Relaxed structures from a DFT study of these cases:
- an O vacancy with added NH near the interface of amorphous Al2O3 on amorphous InGaZn4O7
- an O vacancy near the interface of amorphous Al2O3 on amorphous InGaZn4O7

They can include metastable forms and reference structures, such as a clean host or a free molecule. Learned potentials proposed many of the starting structures, and made any amorphous part.

A periodic cell (Al52Ga11HIn11NO154Zn44), relaxed in r2SCAN:
274
Lattice="11 0 0 0 11 0 0 0 25.5228" pbc="T T T"
Al 3.627 1.354 0.052
Zn 3.582 4.408 0.056
Zn 0.558 1.333 0.222
O 5.536 3.91 0.168
O 8.559 7.745 0.158
Al 10.684 4.58 0.362
Zn 2.228 6.991 0.406
Zn 5.084 8.628 0.382
Ga 6.642 0.493 0.522
Zn 10.507 7.902 0.454
O 7 9.722 0.577
In 7.553 5.799 0.665
O 3.206 8.853 0.79
Zn 8.615 2.285 1.434
O 2.986 5.606 1.438
O 5.999 7.188 1.419
O 3.967 1.856 1.709
O 10.419 1.543 1.832
O 6.877 1.35 2.125
O 7.758 3.965 2.059
O 10.851 4.47 2.147
O 0.876 7.599 2.083
In 7.742 8.437 2.115
In 5.701 3.184 2.287
Zn 4.46 6.508 2.394
O 8.669 6.574 2.533
Zn 1.357 5.69 2.592
Zn 2.37 8.902 2.643
Zn 10.732 10.876 2.799
O 9.542 9.344 2.936
O 1.678 10.68 3.009
Ga 3.055 0.945 3.064
Zn 0.325 2.763 3.168
O 4.845 4.857 3.323
Zn 10.486 7.674 3.526
In 8.931 4.808 3.635
O 3.796 7.905 3.618
O 6.953 9.579 3.639
O 2.157 2.429 3.787
O 4.4 10.973 3.838
Zn 6.305 0.619 3.867
O 5.519 2.499 4.374
Zn 5.28 8.931 4.45
O 1.946 5.468 4.451
Ga 8.643 10.006 4.587
O 10.179 3.347 4.695
In 3.397 3.831 4.697
O 10.279 0.151 4.775
Zn 5.721 5.722 4.833
O 0.911 8.366 4.837
O 9.943 6.293 5.004
Zn 2.598 7.309 5.072
O 7.558 5.009 5.272
Zn 0.989 10.302 5.265
O 7.682 0.43 5.354
O 6.324 7.363 5.554
Zn 4.305 0.476 5.729
In 0.357 4.812 5.733
O 8.899 8.619 5.775
Zn 9.431 1.57 5.898
Ga 8.098 6.85 5.905
O 4.658 4.626 6.097
O 2.448 0.216 6.182
In 6.455 3.224 6.176
O 5.131 9.747 6.208
O 1.813 3.546 6.596
In 10.724 7.93 6.586
O 3.249 7.784 6.813
Zn 6.684 10.784 6.923
O 5.421 1.444 7.038
Zn 1.52 1.629 7.007
O 8.211 2.467 7.136
Zn 5.326 8.135 7.248
O 0.541 6.157 7.399
O 0.715 9.534 7.397
Zn 2.769 9.605 7.463
O 10.701 1.471 7.57
O 8.713 6.875 7.724
Zn 4.682 5.059 8.008
O 6.264 4.014 8.214
Zn 2.357 6.778 8.172
Zn 9.716 2.867 8.527
Ga 1.98 3.832 8.471
O 5.586 6.741 8.534
O 6.794 9.616 8.453
Zn 4.255 1.199 8.569
Zn 0.004 10.839 8.623
O 2.554 2.1 8.825
Zn 7.008 2.314 8.772
Zn 7.291 5.616 8.843
Zn 10.233 5.713 8.91
O 3.86 10.316 8.929
O 3.063 5.16 8.961
In 8.353 8.469 9.186
O 8.785 4.467 9.34
O 0.385 3.985 9.365
O 2.251 7.847 9.729
O 9.512 10.126 9.724
O 5.705 1.373 9.934
O 8.579 2.027 10.063
Zn 5.719 10.198 10.064
O 10.383 7.159 10.21
O 1.158 10.963 10.22
Zn 5.441 7.149 10.409
O 7.488 7.052 10.452
In 2.849 9.622 10.687
Ga 8.566 0.373 10.848
In 2.129 1.694 10.913
Ga 1.058 7.285 10.969
Ga 8.426 3.668 11.085
O 4.753 8.801 11.211
Zn 0.412 4.416 11.312
Ga 5.405 2.474 11.367
O 3.689 3.124 11.38
O 6.607 3.897 11.369
Zn 10.811 9.995 11.395
O 7.16 10.389 11.387
Zn 8.97 6.934 11.727
O 9.601 4.933 11.829
O 3.401 0.305 11.893
O 1.605 5.84 12.045
O 1.202 8.793 12.037
O 0.715 2.675 12.105
Zn 3.451 4.887 12.137
O 4.95 6.132 12.07
O 9.792 0.404 12.218
O 9.397 8.627 12.655
O 8.465 2.6 12.846
Zn 6.525 5.292 12.787
Zn 4.782 7.915 12.96
Zn 7.769 9.591 13.025
O 5.601 1.66 13.142
Ga 10.22 1.995 13.125
Al 4.103 0.536 13.46
O 8.023 6.24 13.631
Zn 0.02 8.598 13.665
Zn 9.668 5.266 13.773
Al 1.913 6.091 13.986
O 3.084 7.477 13.969
Ga 7.143 2.392 14.086
Zn 1.681 2.722 14.055
N 2.786 4.433 14.095
O 6.372 8.343 14.125
Zn 4.352 3.219 14.201
O 0.177 6.692 14.252
O 4.254 9.956 14.345
O 0.31 1.271 14.379
O 10.448 3.695 14.398
O 6.266 4.061 14.372
O 3.257 1.593 14.501
O 7.226 10.676 14.597
O 1.262 9.609 14.832
Al 7.593 7.315 14.983
Al 2.879 8.919 14.963
H 4.217 6.368 15.171
Al 5.823 9.783 15.26
Al 0.407 0.013 15.521
O 7.824 1.911 15.765
O 4.333 5.789 15.946
O 9.061 7.795 15.895
O 9.737 10.427 15.92
Al 8.157 0.204 15.967
O 1.807 6.042 15.993
Al 10.739 3.739 16.099
Al 2.851 4.462 16.077
Al 6.014 4.722 16.074
Al 0.151 6.736 16.067
O 6.742 6.387 16.198
O 1.471 3.259 16.259
O 4.677 3.359 16.252
O 5.352 0.177 16.562
O 10.146 5.396 16.622
O 3.193 8.393 16.62
O 6.416 8.921 16.706
O 7.472 4.168 17.021
Al 9.741 8.993 16.974
O 0.913 0.518 17.054
Al 4.856 1.807 17.106
O 0.338 8.215 17.081
O 9.865 2.846 17.277
Al 1.624 1.986 17.513
Al 7.981 2.508 17.547
Al 3.451 6.531 17.458
Al 8.64 5.345 17.61
O 7.765 0.055 17.722
Al 6.428 7.456 17.785
O 3.3 1.547 17.927
O 3.066 4.771 17.866
Al 1.911 8.687 17.852
Al 6.102 10.265 17.991
O 6.192 2.338 18.213
O 5.021 6.525 18.395
O 7.791 6.587 18.549
O 2.392 7.227 18.66
O 9.483 9.453 18.672
O 1.125 2.942 18.914
O 2.235 10.061 18.856
O 8.789 1.922 19.141
Al 10.225 3.066 19.13
O 5.955 8.812 19.064
O 9.223 4.589 19.155
O 5.105 0.147 19.339
Al 8.953 0.16 19.262
Al 3.345 0.373 19.265
Al 2.518 4.197 19.44
Al 5.757 3.102 19.726
O 3.95 3.128 20.069
O 6.469 4.702 20.055
O 1.152 5.287 20.073
Al 5.199 5.937 20.069
Al 10.002 8.53 20.074
Al 8.187 5.632 20.177
O 0.728 8.429 20.161
O 10.683 0.262 20.267
Al 2.019 6.969 20.364
Al 1.193 10.16 20.441
O 9.312 7.027 20.465
O 3.576 5.594 20.622
Al 5.034 8.655 20.576
O 7.754 10.803 20.56
O 2.454 0.447 20.805
Al 6.11 0.361 20.897
O 10.573 3.016 20.954
O 3.304 8.347 20.991
O 5.891 2.086 21.156
O 5.859 7.165 21.176
Al 0.608 4.347 21.435
Al 10.757 1.421 21.695
O 9.534 9.206 21.658
O 5.293 9.99 21.669
Al 4.219 2.657 21.841
O 8.395 5.554 22.036
O 2.233 3.742 22.053
O 1.839 6.636 22.152
Al 9.036 7.307 22.2
Al 8.404 10.485 22.238
O 0.949 10.093 22.372
O 9.236 1.13 22.529
Al 3.301 5.341 22.516
Al 2.356 0.334 22.605
O 3.964 1.163 22.776
O 4.728 4.101 22.802
Al 2.982 8.077 22.768
O 6.834 0.333 22.981
O 1.073 1.629 22.958
O 10.81 4.8 22.968
O 7.632 7.958 22.992
Al 5.981 7.225 23.082
O 4.22 6.834 23.156
Al 8.973 4.577 23.349
O 10.447 7.496 23.276
O 7.562 3.382 23.391
Al 10.617 9.317 23.39
Al 5.067 10.568 23.397
O 3.259 9.851 23.495
Al 7.9 1.664 23.558
Al 0.829 6.356 23.676
Al 1.66 3.271 23.799
O 8.962 9.953 23.907
Al 6.048 4.223 23.994
O 2.287 5.093 24.09
O 5.752 8.868 24.094
O 6.549 5.886 24.193
O 1.945 7.867 24.238
Al 7.699 8.888 24.56
O 3.048 2.751 24.769
Al 2.121 9.576 25.024
O 5.051 0.414 25.086
O 0.413 3.165 25.129
O 9.08 4.727 25.128
O 0.298 9.537 25.098
O 8.009 1.472 25.279
O 0.34 6.147 25.433
O 2.178 0.333 25.487

A periodic cell (Al52Ga11HIn11NO154Zn44, charge +3, net moment 1 μB), relaxed in r2SCAN:
274
Lattice="11 0 0 0 11 0 0 0 25.5228" pbc="T T T"
O 2.191 0.308 0.065
Al 3.63 1.343 0.075
Zn 3.588 4.385 0.054
Zn 0.561 1.325 0.18
O 5.539 3.907 0.177
O 8.566 7.752 0.199
Zn 2.317 6.917 0.306
Al 10.688 4.585 0.366
Zn 10.539 7.904 0.42
Zn 5.103 8.647 0.391
Ga 6.664 0.508 0.501
In 7.551 5.827 0.64
O 7.006 9.733 0.607
O 3.219 8.814 0.791
Zn 8.633 2.329 1.397
O 3.007 5.597 1.459
O 6.036 7.213 1.48
O 3.982 1.863 1.737
O 10.435 1.567 1.838
O 6.903 1.376 2.111
O 7.772 4.021 2.057
O 0.864 7.62 2.106
In 7.766 8.479 2.137
O 10.844 4.49 2.17
In 5.726 3.201 2.261
Zn 4.477 6.507 2.39
Zn 1.354 5.733 2.566
Zn 2.369 8.874 2.6
O 8.736 6.667 2.659
Zn 10.736 10.905 2.762
O 9.556 9.394 2.997
Ga 3.062 0.951 3.063
O 1.689 10.664 3.079
Zn 0.331 2.784 3.166
O 4.864 4.854 3.352
Zn 10.469 7.657 3.507
In 8.95 4.827 3.635
O 3.819 7.909 3.636
O 6.988 9.661 3.708
Zn 6.342 0.629 3.829
O 2.158 2.418 3.834
O 4.418 10.983 3.866
O 5.59 2.462 4.367
Zn 5.287 8.948 4.419
O 1.937 5.495 4.46
Ga 8.71 10.018 4.635
O 10.188 3.352 4.733
In 3.379 3.881 4.656
O 10.322 0.185 4.812
Zn 5.734 5.755 4.842
O 0.943 8.378 4.861
O 9.948 6.318 5.099
Zn 2.626 7.326 5.084
Zn 1.101 10.329 5.123
O 7.559 5.016 5.275
O 7.752 0.483 5.418
O 6.347 7.388 5.59
Zn 4.323 0.524 5.726
In 0.367 4.831 5.757
Zn 9.465 1.576 5.907
Ga 8.134 6.857 5.92
O 8.907 8.666 5.872
In 6.466 3.243 6.13
O 4.654 4.611 6.095
O 2.47 0.221 6.201
O 5.146 9.766 6.192
O 1.829 3.584 6.648
In 10.769 7.954 6.585
O 3.328 7.772 6.855
Zn 6.695 10.786 6.93
Zn 1.533 1.653 6.981
O 5.453 1.444 7.061
O 8.231 2.476 7.136
Zn 5.37 8.182 7.265
O 0.6 6.175 7.444
O 0.776 9.477 7.509
Zn 2.76 9.607 7.47
O 10.699 1.498 7.554
O 8.706 6.844 7.75
Zn 4.676 5.072 7.97
O 6.291 4.036 8.178
Zn 2.379 6.782 8.209
O 6.715 9.512 8.409
Ga 1.991 3.83 8.509
O 5.597 6.727 8.501
Zn 4.238 1.195 8.571
Zn 9.764 2.878 8.576
Zn 0.03 10.849 8.609
O 2.546 2.091 8.84
Zn 6.988 2.331 8.769
Zn 7.31 5.617 8.845
Zn 10.24 5.732 8.905
O 3.869 10.301 8.931
O 3.123 5.123 9.115
In 8.386 8.465 9.165
O 8.797 4.458 9.32
O 0.392 3.979 9.396
O 9.489 10.155 9.645
O 2.33 7.763 9.811
O 5.7 1.38 9.923
O 8.554 2.04 10.033
Zn 5.687 10.213 10.056
O 10.359 7.175 10.207
O 1.145 10.97 10.23
O 7.498 7.035 10.405
Zn 5.49 7.237 10.372
In 2.828 9.613 10.696
Ga 8.549 0.373 10.792
In 2.128 1.696 10.945
Ga 1.021 7.29 10.976
Ga 8.401 3.66 11.102
O 4.761 8.83 11.207
O 6.58 3.902 11.32
Zn 3.441 5.085 11.311
O 7.172 10.335 11.304
Ga 5.384 2.472 11.37
O 3.676 3.161 11.381
Zn 0.388 4.386 11.358
Zn 10.777 9.992 11.389
Zn 8.938 6.933 11.746
O 3.434 0.306 11.846
O 9.585 4.925 11.816
O 4.932 6.15 11.944
O 1.641 5.807 11.983
O 1.178 8.801 12.023
O 9.775 0.438 12.144
O 0.753 2.673 12.186
O 9.378 8.671 12.592
O 8.444 2.621 12.849
Zn 6.457 5.283 12.764
Zn 4.763 7.892 12.945
Zn 7.723 9.593 13.01
O 5.586 1.648 13.121
Ga 10.181 1.981 13.122
Al 4.092 0.524 13.437
O 7.992 6.236 13.584
Zn 10.973 8.6 13.664
Zn 9.627 5.236 13.78
Al 1.897 6.085 13.918
O 3.075 7.46 13.933
Ga 7.117 2.375 14.097
Zn 4.338 3.253 14.108
N 2.833 4.454 14.143
O 6.352 8.346 14.087
Zn 1.576 2.61 14.164
O 0.152 6.681 14.166
O 6.237 4.054 14.337
O 4.219 9.961 14.341
O 0.205 1.195 14.385
O 3.202 1.637 14.386
O 10.524 3.695 14.374
O 7.194 10.691 14.563
O 1.235 9.582 14.813
Al 7.558 7.301 14.966
Al 2.853 8.893 14.957
H 4.174 6.37 15.167
Al 5.8 9.789 15.256
Al 0.346 10.948 15.541
O 7.822 1.899 15.748
O 9.065 7.746 15.838
O 4.271 5.748 15.91
O 1.74 5.982 15.918
O 9.685 10.366 15.912
Al 8.126 0.185 15.963
Al 0.104 6.727 16.008
Al 10.723 3.735 16.106
Al 2.809 4.425 16.126
Al 5.985 4.7 16.062
O 1.454 3.193 16.231
O 4.644 3.329 16.214
O 6.669 6.383 16.153
O 5.337 0.171 16.547
O 10.111 5.378 16.575
O 3.164 8.345 16.603
O 6.454 8.924 16.678
O 0.882 0.485 17.046
O 7.458 4.159 16.988
Al 9.696 8.938 16.977
Al 4.845 1.803 17.117
O 0.312 8.187 17.054
O 9.847 2.836 17.269
Al 1.595 1.942 17.533
Al 7.966 2.493 17.548
Al 3.456 6.521 17.471
Al 8.632 5.317 17.608
O 7.746 0.076 17.718
Al 6.415 7.448 17.768
O 3.281 1.528 17.917
O 3.034 4.765 17.869
Al 1.878 8.658 17.854
Al 6.097 10.264 17.988
O 6.176 2.351 18.205
O 5.023 6.49 18.375
O 7.792 6.587 18.506
O 2.382 7.206 18.657
O 9.45 9.439 18.662
O 2.229 10.045 18.837
O 1.104 2.939 18.898
O 5.912 8.797 19.031
O 8.776 1.92 19.144
Al 10.211 3.059 19.141
O 9.215 4.584 19.15
O 5.106 0.147 19.328
Al 8.946 0.156 19.264
Al 3.343 0.351 19.258
Al 2.508 4.189 19.455
Al 5.755 3.107 19.729
O 3.944 3.128 20.07
O 6.47 4.708 20.052
O 1.144 5.275 20.08
Al 5.195 5.938 20.072
O 0.712 8.418 20.134
Al 9.982 8.529 20.071
Al 8.179 5.629 20.176
O 10.676 0.25 20.257
Al 2.005 6.96 20.364
Al 1.188 10.146 20.429
O 9.279 7.033 20.461
O 3.57 5.594 20.623
Al 5.019 8.66 20.57
O 7.746 10.79 20.559
O 2.446 0.44 20.79
Al 6.106 0.361 20.892
O 10.575 3.006 20.96
O 3.286 8.352 20.984
O 5.891 2.086 21.156
O 5.851 7.173 21.172
Al 0.602 4.341 21.445
Al 10.757 1.407 21.694
O 9.532 9.199 21.666
O 5.286 9.991 21.668
Al 4.223 2.655 21.843
O 8.396 5.549 22.041
O 2.227 3.743 22.07
O 1.829 6.633 22.155
Al 9.027 7.303 22.202
Al 8.396 10.479 22.24
O 0.954 10.078 22.358
O 9.234 1.12 22.524
Al 3.301 5.347 22.518
Al 2.359 0.325 22.587
O 3.962 1.161 22.776
O 4.723 4.101 22.811
Al 2.967 8.089 22.758
O 6.83 0.335 22.989
O 1.072 1.609 22.977
O 10.814 4.798 22.983
O 7.63 7.946 23.012
Al 5.971 7.237 23.082
O 4.21 6.851 23.16
O 10.433 7.494 23.294
O 7.564 3.389 23.402
Al 8.979 4.575 23.351
Al 10.614 9.32 23.379
Al 5.066 10.581 23.397
Al 7.903 1.668 23.544
O 3.254 9.862 23.511
Al 0.813 6.354 23.668
Al 1.659 3.264 23.804
O 8.958 9.95 23.914
Al 6.049 4.225 23.992
O 2.302 5.1 24.112
O 5.762 8.88 24.111
O 6.524 5.896 24.215
O 1.931 7.877 24.232
Al 7.701 8.887 24.568
O 3.032 2.731 24.791
Al 2.125 9.573 25.034
O 5.058 0.419 25.1
O 0.408 3.167 25.139
O 9.083 4.743 25.138
O 0.299 9.558 25.096
O 8.034 1.481 25.272
O 0.363 6.146 25.449

A periodic cell (Al52Ga11HIn11NO154Zn44, charge +3, net moment 1 μB), relaxed in r2SCAN:
274
Lattice="11 0 0 0 11 0 0 0 25.5228" pbc="T T T"
O 2.181 0.331 0.046
Zn 3.575 4.406 0.047
Al 3.621 1.364 0.062
Zn 0.547 1.339 0.175
O 5.521 3.915 0.17
O 8.558 7.774 0.189
Zn 2.29 6.952 0.327
Al 10.678 4.598 0.36
Zn 10.525 7.918 0.407
Zn 5.09 8.662 0.384
Ga 6.654 0.523 0.49
In 7.548 5.843 0.644
O 6.996 9.749 0.599
O 3.209 8.841 0.79
Zn 8.619 2.334 1.395
O 2.989 5.611 1.45
O 6.017 7.228 1.47
O 3.969 1.868 1.728
O 10.417 1.566 1.828
O 7.749 4.019 2.044
O 6.892 1.378 2.103
O 0.855 7.626 2.088
In 7.748 8.488 2.126
O 10.827 4.495 2.163
In 5.705 3.2 2.253
Zn 4.466 6.504 2.38
Zn 1.339 5.733 2.558
O 8.704 6.656 2.618
Zn 2.356 8.885 2.6
Zn 10.715 10.903 2.757
Ga 3.04 0.951 3.047
O 9.536 9.386 2.995
O 1.666 10.668 3.069
Zn 0.306 2.785 3.156
O 4.831 4.844 3.34
Zn 10.451 7.651 3.484
In 8.921 4.827 3.619
O 3.798 7.904 3.623
O 6.968 9.656 3.702
Zn 6.326 0.618 3.811
O 2.134 2.419 3.807
O 4.397 10.976 3.841
O 5.585 2.441 4.351
Zn 5.265 8.939 4.408
O 1.905 5.501 4.453
Ga 8.688 10.011 4.633
O 10.149 3.347 4.715
In 3.333 3.881 4.655
O 10.296 0.181 4.801
Zn 5.702 5.744 4.829
O 0.913 8.371 4.833
O 9.906 6.323 5.063
Zn 2.599 7.33 5.067
Zn 1.072 10.322 5.13
O 7.531 5.01 5.259
O 7.731 0.476 5.411
O 6.31 7.379 5.58
Zn 4.312 0.529 5.698
In 0.323 4.832 5.736
Zn 9.434 1.572 5.896
Ga 8.097 6.845 5.909
O 8.867 8.662 5.879
In 6.448 3.229 6.11
O 4.646 4.579 6.07
O 2.461 0.228 6.172
O 5.116 9.763 6.175
O 1.777 3.562 6.595
In 10.738 7.957 6.56
O 3.301 7.795 6.83
Zn 1.498 1.642 6.946
Zn 6.665 10.777 6.915
O 5.431 1.436 7.048
O 8.203 2.468 7.133
Zn 5.328 8.173 7.257
O 0.535 6.181 7.409
O 0.749 9.511 7.428
Zn 2.741 9.621 7.449
O 10.666 1.494 7.533
O 8.648 6.811 7.74
Zn 4.657 5.042 7.953
O 6.277 4.026 8.16
Zn 2.344 6.773 8.162
O 6.65 9.491 8.384
Ga 1.96 3.822 8.465
O 5.565 6.713 8.497
Zn 4.219 1.196 8.56
Zn 9.743 2.873 8.569
Zn 10.994 10.842 8.568
O 2.513 2.078 8.802
Zn 6.968 2.324 8.758
Zn 7.275 5.596 8.845
O 3.066 5.139 8.943
Zn 10.21 5.725 8.893
O 3.835 10.302 8.927
In 8.293 8.421 9.137
O 8.768 4.444 9.329
O 0.362 3.972 9.368
O 9.427 10.111 9.568
O 2.257 7.77 9.759
O 5.68 1.385 9.914
O 8.536 2.019 10.038
Zn 5.615 10.162 10.041
O 10.345 7.153 10.209
O 1.089 10.945 10.197
O 7.441 6.999 10.414
Zn 5.387 7.128 10.387
Ga 8.48 0.318 10.711
In 2.777 9.587 10.676
In 2.101 1.668 10.891
Ga 1.022 7.239 10.973
Ga 8.388 3.65 11.1
O 4.697 8.767 11.19
Zn 0.355 4.373 11.329
Zn 10.703 9.873 11.265
O 7.109 10.3 11.27
Ga 5.355 2.467 11.365
O 3.64 3.129 11.355
O 6.575 3.876 11.364
Zn 8.917 6.922 11.723
O 3.406 0.283 11.811
O 9.556 4.922 11.817
Zn 3.431 4.923 12.03
O 1.149 8.781 11.992
O 9.691 0.305 12.086
O 0.673 2.616 12.101
O 1.559 5.79 12.057
O 4.941 6.129 12.052
O 9.341 8.654 12.566
Zn 6.503 5.276 12.798
O 8.495 2.631 12.89
Ga 10.161 1.821 12.971
Zn 4.751 7.91 12.961
Zn 7.711 9.612 12.99
O 5.554 1.652 13.14
Al 4.029 0.539 13.409
O 8.006 6.24 13.623
Zn 10.953 8.685 13.628
Zn 9.653 5.262 13.767
O 3.034 7.482 13.946
Al 1.807 6.129 13.98
Ga 7.131 2.352 14.102
Zn 1.472 2.685 14.133
N 2.918 4.529 14.066
O 6.35 8.383 14.086
Zn 4.354 3.18 14.207
O 0.11 6.811 14.189
O 3.091 1.672 14.298
O 4.199 9.999 14.341
O 0.082 1.281 14.404
O 10.806 3.937 14.393
O 6.251 4.035 14.362
O 7.198 10.732 14.555
O 1.229 9.669 14.774
Al 2.826 8.933 14.949
Al 7.555 7.336 14.973
H 4.146 6.421 15.175
Al 5.791 9.832 15.244
Al 0.33 0.012 15.529
O 7.828 1.922 15.775
O 4.256 5.8 15.919
O 1.67 5.953 15.88
O 9.039 7.801 15.87
O 9.685 10.41 15.923
Al 8.117 0.206 15.978
Al 0.062 6.806 16.005
Al 10.831 3.879 16.136
Al 2.847 4.481 16.127
Al 6.006 4.735 16.061
O 1.538 3.229 16.231
O 4.639 3.363 16.238
O 6.656 6.422 16.156
O 5.346 0.22 16.539
O 10.111 5.469 16.627
O 3.141 8.368 16.593
O 6.398 8.948 16.673
O 0.904 0.535 17.023
O 7.473 4.212 16.984
O 0.316 8.25 17.045
Al 9.694 8.991 16.99
Al 4.873 1.835 17.157
O 9.895 2.945 17.236
Al 1.628 1.979 17.523
Al 8.012 2.566 17.524
Al 3.486 6.572 17.504
Al 8.641 5.362 17.631
O 7.741 0.041 17.724
Al 6.42 7.483 17.774
O 3.301 1.556 17.929
O 3.04 4.825 17.873
Al 1.874 8.698 17.856
Al 6.087 10.282 17.984
O 6.215 2.395 18.213
O 5.038 6.522 18.395
O 7.791 6.623 18.524
O 2.385 7.25 18.662
O 9.466 9.46 18.679
O 2.226 10.081 18.838
O 1.128 2.977 18.887
O 5.913 8.826 19.04
O 8.829 1.928 19.072
Al 10.24 3.095 19.118
O 9.201 4.598 19.165
O 5.111 0.184 19.32
Al 8.95 0.17 19.255
Al 3.345 0.378 19.267
Al 2.521 4.23 19.459
Al 5.77 3.137 19.739
O 3.958 3.161 20.064
O 6.476 4.736 20.066
O 1.142 5.308 20.074
Al 5.2 5.962 20.088
O 0.717 8.445 20.141
Al 9.989 8.546 20.083
Al 8.178 5.652 20.192
O 10.678 0.273 20.262
Al 2.001 6.993 20.367
Al 1.186 10.175 20.434
O 9.295 7.045 20.472
O 3.569 5.62 20.62
Al 5.02 8.681 20.576
O 7.753 10.832 20.558
O 2.448 0.465 20.795
Al 6.11 0.388 20.89
O 10.58 3.029 20.94
O 3.288 8.374 20.988
O 5.893 2.111 21.16
O 5.852 7.199 21.182
Al 0.6 4.367 21.436
Al 10.754 1.436 21.688
O 9.527 9.221 21.669
O 5.282 10.021 21.66
Al 4.218 2.68 21.84
O 8.386 5.575 22.05
O 2.226 3.765 22.057
O 1.827 6.656 22.154
Al 9.025 7.325 22.21
Al 8.399 10.51 22.238
O 0.952 10.101 22.363
O 9.232 1.153 22.521
Al 3.295 5.368 22.519
Al 2.355 0.35 22.592
O 3.959 1.186 22.773
O 4.719 4.126 22.806
Al 2.965 8.109 22.763
O 6.829 0.356 22.983
O 1.067 1.636 22.969
O 10.808 4.815 22.974
O 7.626 7.966 23.015
Al 5.967 7.256 23.09
O 4.206 6.869 23.16
O 10.432 7.516 23.297
O 7.556 3.411 23.397
Al 8.972 4.593 23.351
Al 10.611 9.344 23.381
Al 5.061 10.602 23.391
Al 7.896 1.693 23.54
O 3.251 9.882 23.507
Al 0.812 6.372 23.668
Al 1.649 3.285 23.796
O 8.955 9.977 23.912
Al 6.04 4.244 23.993
O 2.29 5.116 24.102
O 5.753 8.901 24.104
O 6.516 5.914 24.221
O 1.927 7.896 24.234
Al 7.697 8.912 24.564
O 3.023 2.752 24.781
Al 2.119 9.594 25.031
O 5.049 0.438 25.09
O 0.399 3.181 25.132
O 9.075 4.759 25.134
O 0.293 9.577 25.098
O 8.024 1.499 25.265
O 0.352 6.159 25.443
